Relaxed structures from a DFT study of ClF3 adsorbed on bare TiN(111), ending in Ti

They can include metastable forms and reference structures, such as a clean host or a free molecule. Learned potentials proposed many of the starting structures, and made any amorphous part.

A slab (ClF3N36O12Ti48, net moment 3.8 μB), relaxed in r2SCAN+rVV10 with the first 48 atoms held:
100
Lattice="10.3475 0 0 -5.1737 8.9612 0 0 0 29" pbc="T T F"
O 1.725 0 5
O 6.898 0 5
O -0.862 1.494 5
O 4.311 1.494 5
O 1.725 2.987 5
O 6.898 2.987 5
O -0.862 4.481 5
O 4.311 4.481 5
O -3.449 5.974 5
O 1.725 5.974 5
O -0.862 7.468 5
O 4.311 7.468 5
Ti 3.449 0 5.95
Ti 8.623 0 5.95
Ti 0.862 1.494 5.95
Ti 6.036 1.494 5.95
Ti -1.725 2.987 5.95
Ti 3.449 2.987 5.95
Ti 0.862 4.481 5.95
Ti 6.036 4.481 5.95
Ti -1.725 5.974 5.95
Ti 3.449 5.974 5.95
Ti -4.311 7.468 5.95
Ti 0.862 7.468 5.95
N 0 0 7.17
N 5.174 0 7.17
N 2.587 1.494 7.17
N 7.761 1.494 7.17
N 0 2.987 7.17
N 5.174 2.987 7.17
N -2.587 4.481 7.17
N 2.587 4.481 7.17
N 0 5.974 7.17
N 5.174 5.974 7.17
N -2.587 7.468 7.17
N 2.587 7.468 7.17
Ti 1.725 0 8.389
Ti 6.898 0 8.389
Ti -0.862 1.494 8.389
Ti 4.311 1.494 8.389
Ti 1.725 2.987 8.389
Ti 6.898 2.987 8.389
Ti -0.862 4.481 8.389
Ti 4.311 4.481 8.389
Ti -3.449 5.974 8.389
Ti 1.725 5.974 8.389
Ti -0.862 7.468 8.389
Ti 4.311 7.468 8.389
N 3.45 0.001 9.624
N 8.626 0.004 9.626
N 0.861 1.499 9.629
N 6.038 1.496 9.623
N -1.722 2.992 9.626
N 3.448 2.985 9.625
N 0.862 4.48 9.629
N 6.036 4.486 9.628
N -1.724 5.982 9.627
N 3.453 5.973 9.625
N -4.31 7.471 9.631
N 0.869 7.469 9.624
Ti 2.577 1.483 10.873
Ti 7.763 1.499 10.863
Ti -0.004 2.986 10.878
Ti 5.178 2.989 10.863
Ti 2.582 4.484 10.86
Ti 7.76 4.475 10.851
Ti 0.002 5.972 10.866
Ti 5.174 5.987 10.876
Ti -2.593 7.476 10.872
Ti 2.602 7.465 10.866
Ti -5.167 8.957 10.854
Ti -0.003 8.959 10.857
N 1.753 0.001 12.095
N 6.883 0.006 12.068
N -0.863 1.509 12.107
N 4.325 1.498 12.063
N 1.727 3.004 12.088
N 6.893 2.977 12.052
N -0.853 4.476 12.088
N 4.314 4.482 12.084
N -3.445 5.973 12.106
N 1.723 5.986 12.056
N -0.854 7.478 12.079
N 4.291 7.461 12.106
Ti 3.487 0.013 13.22
Ti 8.609 0.014 13.176
Ti 0.873 1.502 13.209
Ti 6.043 1.51 13.195
Ti 3.462 2.957 13.189
Ti 8.58 3.049 13.221
Ti 0.88 4.506 13.223
Ti 6.052 4.455 13.211
Ti 3.422 5.929 13.219
Ti -1.704 6.003 13.195
Ti 0.896 7.459 13.192
Ti 6.011 7.508 13.199
F -0.034 3.025 14.417
F 5.195 5.938 14.416
F -2.565 7.446 14.43
Cl 10.29 0.034 14.995

A slab (ClF3N36O12Ti48, net moment 5.6 μB), relaxed in r2SCAN+rVV10 with the first 48 atoms held:
100
Lattice="10.3475 0 0 -5.1737 8.9612 0 0 0 29" pbc="T T F"
O 1.725 0 5
O 6.898 0 5
O -0.862 1.494 5
O 4.311 1.494 5
O 1.725 2.987 5
O 6.898 2.987 5
O -0.862 4.481 5
O 4.311 4.481 5
O -3.449 5.974 5
O 1.725 5.974 5
O -0.862 7.468 5
O 4.311 7.468 5
Ti 3.449 0 5.95
Ti 8.623 0 5.95
Ti 0.862 1.494 5.95
Ti 6.036 1.494 5.95
Ti -1.725 2.987 5.95
Ti 3.449 2.987 5.95
Ti 0.862 4.481 5.95
Ti 6.036 4.481 5.95
Ti -1.725 5.974 5.95
Ti 3.449 5.974 5.95
Ti -4.311 7.468 5.95
Ti 0.862 7.468 5.95
N 0 0 7.17
N 5.174 0 7.17
N 2.587 1.494 7.17
N 7.761 1.494 7.17
N 0 2.987 7.17
N 5.174 2.987 7.17
N -2.587 4.481 7.17
N 2.587 4.481 7.17
N 0 5.974 7.17
N 5.174 5.974 7.17
N -2.587 7.468 7.17
N 2.587 7.468 7.17
Ti 1.725 0 8.389
Ti 6.898 0 8.389
Ti -0.862 1.494 8.389
Ti 4.311 1.494 8.389
Ti 1.725 2.987 8.389
Ti 6.898 2.987 8.389
Ti -0.862 4.481 8.389
Ti 4.311 4.481 8.389
Ti -3.449 5.974 8.389
Ti 1.725 5.974 8.389
Ti -0.862 7.468 8.389
Ti 4.311 7.468 8.389
N 3.453 0.008 9.633
N 8.617 0.002 9.634
N 0.862 1.492 9.636
N 6.04 1.503 9.632
N -1.72 2.987 9.631
N 3.455 2.993 9.634
N 0.869 4.476 9.632
N 6.041 4.492 9.634
N -1.719 5.974 9.631
N 3.444 5.976 9.632
N 0.863 7.467 9.633
N 6.03 7.473 9.634
Ti -2.588 7.48 10.837
Ti 5.187 0.005 10.852
Ti 2.584 1.502 10.859
Ti 7.759 1.496 10.873
Ti -0.001 2.977 10.871
Ti 5.187 3.01 10.868
Ti -2.574 4.479 10.862
Ti 2.589 4.47 10.874
Ti 0.004 5.958 10.861
Ti 5.16 5.983 10.866
Ti 2.579 7.461 10.874
Ti 5.158 8.956 10.868
N 4.315 1.502 12.029
N -3.433 5.991 12.03
N -0.868 7.474 12.034
N 1.732 0 12.075
N 6.885 0.002 12.092
N 9.48 1.485 12.092
N 1.742 2.983 12.095
N 6.899 3.001 12.094
N -0.86 4.487 12.096
N 4.324 4.485 12.1
N 1.719 5.974 12.09
N 4.307 7.473 12.103
Ti 0.867 1.49 13.212
Ti 6.012 1.52 13.232
Ti -1.718 2.986 13.197
Ti 3.495 2.974 13.236
Ti 0.875 4.465 13.198
Ti 6.09 4.561 13.239
Ti 3.437 5.974 13.202
Ti 0.812 7.464 13.236
Ti 3.408 8.96 13.2
Ti 3.483 0.024 13.273
Ti -1.713 6.022 13.252
Ti -4.288 7.46 13.25
F 4.372 1.526 14.545
F -3.407 5.97 14.547
F -0.821 7.484 14.552
Cl 1.661 0.056 15.046

A slab (ClF3N36O12Ti48), relaxed in rev-vdW-DF2 with the first 48 atoms held:
100
Lattice="10.362 0 0 -5.181 8.9737 0 0 0 29.0406" pbc="T T F"
O 1.727 0 5.007
O 6.908 0 5.007
O -0.863 1.496 5.007
O 4.317 1.496 5.007
O 1.727 2.991 5.007
O 6.908 2.991 5.007
O -0.863 4.487 5.007
O 4.317 4.487 5.007
O -3.454 5.982 5.007
O 1.727 5.982 5.007
O -0.863 7.479 5.007
O 4.317 7.479 5.007
Ti 3.454 0 5.958
Ti 8.635 0 5.958
Ti 0.863 1.496 5.958
Ti 6.045 1.496 5.958
Ti -1.727 2.991 5.958
Ti 3.454 2.991 5.958
Ti 0.863 4.487 5.958
Ti 6.045 4.487 5.958
Ti -1.727 5.982 5.958
Ti 3.454 5.982 5.958
Ti -4.317 7.479 5.958
Ti 0.863 7.479 5.958
N 0 0 7.18
N 5.181 0 7.18
N 2.591 1.496 7.18
N 7.772 1.496 7.18
N 0 2.991 7.18
N 5.181 2.991 7.18
N -2.591 4.487 7.18
N 2.591 4.487 7.18
N 0 5.982 7.18
N 5.181 5.982 7.18
N -2.591 7.479 7.18
N 2.591 7.479 7.18
Ti 1.727 0 8.401
Ti 6.908 0 8.401
Ti -0.863 1.496 8.401
Ti 4.317 1.496 8.401
Ti 1.727 2.991 8.401
Ti 6.908 2.991 8.401
Ti -0.863 4.487 8.401
Ti 4.317 4.487 8.401
Ti -3.454 5.982 8.401
Ti 1.727 5.982 8.401
Ti -0.863 7.479 8.401
Ti 4.317 7.479 8.401
N 3.454 0.002 9.638
N 8.64 0.004 9.638
N 0.862 1.5 9.642
N 6.047 1.496 9.637
N -1.723 2.994 9.639
N 3.453 2.991 9.636
N 0.863 4.487 9.642
N 6.047 4.493 9.64
N -1.727 5.988 9.638
N 3.459 5.983 9.638
N -4.316 7.48 9.645
N 0.867 7.48 9.637
Ti 5.175 0.001 10.871
Ti 2.584 1.49 10.882
Ti 7.775 1.497 10.878
Ti 0.003 2.988 10.889
Ti 5.185 2.995 10.871
Ti -2.588 4.481 10.869
Ti 2.588 4.495 10.873
Ti -0.002 5.981 10.878
Ti 5.182 5.987 10.889
Ti -2.591 7.482 10.882
Ti 2.599 7.479 10.875
Ti -5.175 8.972 10.872
N 1.749 0.005 12.116
N 6.894 0.005 12.096
N -0.867 1.506 12.129
N 4.328 1.502 12.089
N 1.736 3.007 12.111
N 6.902 2.979 12.084
N -0.854 4.489 12.113
N 4.318 4.483 12.112
N -3.448 5.978 12.12
N 1.726 5.995 12.084
N -0.851 7.488 12.109
N 4.299 7.474 12.123
Ti 3.47 0.009 13.225
Ti 8.627 0.007 13.196
Ti 0.862 1.514 13.229
Ti 6.05 1.507 13.201
Ti 3.465 2.961 13.185
Ti -1.751 3.051 13.223
Ti 0.874 4.503 13.229
Ti 6.053 4.473 13.22
Ti 3.443 5.949 13.225
Ti -1.723 6.022 13.207
Ti 0.903 7.471 13.191
Ti 6.028 7.504 13.223
F -0.03 3.042 14.473
F 5.201 5.935 14.469
F -2.549 7.454 14.485
Cl 10.3 0.031 15.016

A slab (ClF3N36O12Ti48), relaxed in vdW-DF2 with the first 48 atoms held:
100
Lattice="10.6041 0 0 -5.3021 9.1834 0 0 0 29.7192" pbc="T T F"
O 1.768 0 5.124
O 7.069 0 5.124
O -0.883 1.531 5.124
O 4.418 1.531 5.124
O 1.768 3.061 5.124
O 7.069 3.061 5.124
O -0.883 4.592 5.124
O 4.418 4.592 5.124
O -3.535 6.122 5.124
O 1.768 6.122 5.124
O -0.883 7.653 5.124
O 4.418 7.653 5.124
Ti 3.534 0 6.098
Ti 8.837 0 6.098
Ti 0.883 1.531 6.098
Ti 6.186 1.531 6.098
Ti -1.768 3.061 6.098
Ti 3.534 3.061 6.098
Ti 0.883 4.592 6.098
Ti 6.186 4.592 6.098
Ti -1.768 6.122 6.098
Ti 3.534 6.122 6.098
Ti -4.418 7.653 6.098
Ti 0.883 7.653 6.098
N 0 0 7.348
N 5.302 0 7.348
N 2.651 1.531 7.348
N 7.953 1.531 7.348
N 0 3.061 7.348
N 5.302 3.061 7.348
N -2.651 4.592 7.348
N 2.651 4.592 7.348
N 0 6.122 7.348
N 5.302 6.122 7.348
N -2.651 7.653 7.348
N 2.651 7.653 7.348
Ti 1.768 0 8.597
Ti 7.069 0 8.597
Ti -0.883 1.531 8.597
Ti 4.418 1.531 8.597
Ti 1.768 3.061 8.597
Ti 7.069 3.061 8.597
Ti -0.883 4.592 8.597
Ti 4.418 4.592 8.597
Ti -3.535 6.122 8.597
Ti 1.768 6.122 8.597
Ti -0.883 7.653 8.597
Ti 4.418 7.653 8.597
N 3.536 0 9.86
N 8.843 0.004 9.862
N 0.88 1.535 9.866
N 6.188 1.531 9.857
N -1.765 3.066 9.862
N 3.532 3.059 9.857
N 0.882 4.59 9.864
N 6.186 4.597 9.862
N -1.768 6.13 9.861
N 3.539 6.121 9.861
N -4.418 7.655 9.87
N 0.889 7.654 9.857
Ti 5.298 -0.001 11.121
Ti 2.639 1.517 11.131
Ti 7.956 1.533 11.129
Ti -0.001 3.058 11.149
Ti 5.306 3.063 11.123
Ti 2.645 4.595 11.119
Ti 7.952 4.591 11.112
Ti 0 6.12 11.126
Ti 5.302 6.127 11.145
Ti -2.653 7.661 11.139
Ti 2.668 7.652 11.13
Ti -5.297 9.182 11.122
N 1.792 0.001 12.406
N 7.055 0.005 12.372
N -0.885 1.539 12.42
N 4.431 1.538 12.364
N 7.062 3.048 12.355
N 1.773 3.079 12.394
N -0.873 4.59 12.394
N 4.419 4.589 12.396
N -3.529 6.116 12.407
N 1.764 6.136 12.355
N 4.399 7.648 12.418
N -0.873 7.661 12.394
Ti 3.57 0.031 13.54
Ti 8.808 0.012 13.507
Ti 6.19 1.542 13.513
Ti 0.908 1.55 13.538
Ti 3.544 3.027 13.487
Ti 8.787 3.129 13.538
Ti 0.908 4.632 13.548
Ti 6.209 4.554 13.537
Ti -1.752 6.143 13.513
Ti 3.495 6.075 13.541
Ti 0.924 7.646 13.498
Ti 6.168 7.675 13.52
F -0.031 3.119 14.772
F 5.308 6.059 14.771
F -2.593 7.631 14.785
Cl 10.529 0.032 15.365
